Relaxed point defects in MgZn2Te3 (Cc)

Each is one defect in a periodic cell, named by the atoms that it adds and removes. Nearby atoms may have rearranged, and its site needn't be the most stable one. Unless it was free, the lattice is the bulk crystal's, which may come from another functional.

Co in place of one Zn atom (CoMg8Te24Zn15, charge -2, atomic moments summing to 1.4 μB), relaxed in HSE06:
48
Lattice="-6.297 6.5934 7.1425 -6.297 -6.5934 7.1425 8.8901 6.5934 7.1543" pbc="T T T"
Mg -1.252 -1.123 3.594
Te -2.536 1.168 4.45
Te 1.238 3.215 4.487
Zn 1.325 3.247 7.125
Mg -6.307 -5.437 7.185
Zn -2.5 -3.261 7.185
Mg -2.526 1.055 7.215
Zn -6.3 3.22 7.184
Zn -2.503 5.497 7.152
Zn 5.105 5.495 7.16
Te -3.882 -1.187 7.982
Te 3.806 3.359 8.037
Te 0.019 5.409 7.968
Te 7.617 5.417 7.995
Te 0.115 1.084 8.073
Te -3.787 3.371 8.072
Zn -7.555 -3.289 10.688
Mg -3.732 -1.122 10.695
Zn -7.55 1.12 10.711
Zn 0.077 1.104 10.733
Zn -3.705 3.318 10.716
Zn 3.89 3.358 10.687
Mg 0.069 5.472 10.725
Zn -3.742 7.7 10.717
Zn 3.851 7.657 10.72
Te -1.12 -1.089 11.645
Te -5.025 1.175 11.557
Te 2.589 1.193 11.573
Te -4.922 5.503 11.641
Te 2.659 5.492 11.594
Te -1.226 7.773 11.554
Te -8.726 -1.089 11.65
Te -8.842 3.215 11.673
Te -1.226 3.218 11.665
Te 2.568 9.788 11.668
Co 2.533 5.504 14.187
Mg -4.987 1.125 14.301
Zn -1.099 3.262 14.328
Zn -4.964 5.496 14.308
Mg -1.124 7.706 14.317
Te -2.457 5.415 15.134
Te -9.972 1.098 15.207
Te -2.373 1.101 15.208
Te -6.287 3.382 15.213
Te 1.343 3.427 15.232
Te 1.446 7.631 15.249
Zn -6.194 3.331 17.86
Mg -2.447 5.466 17.895
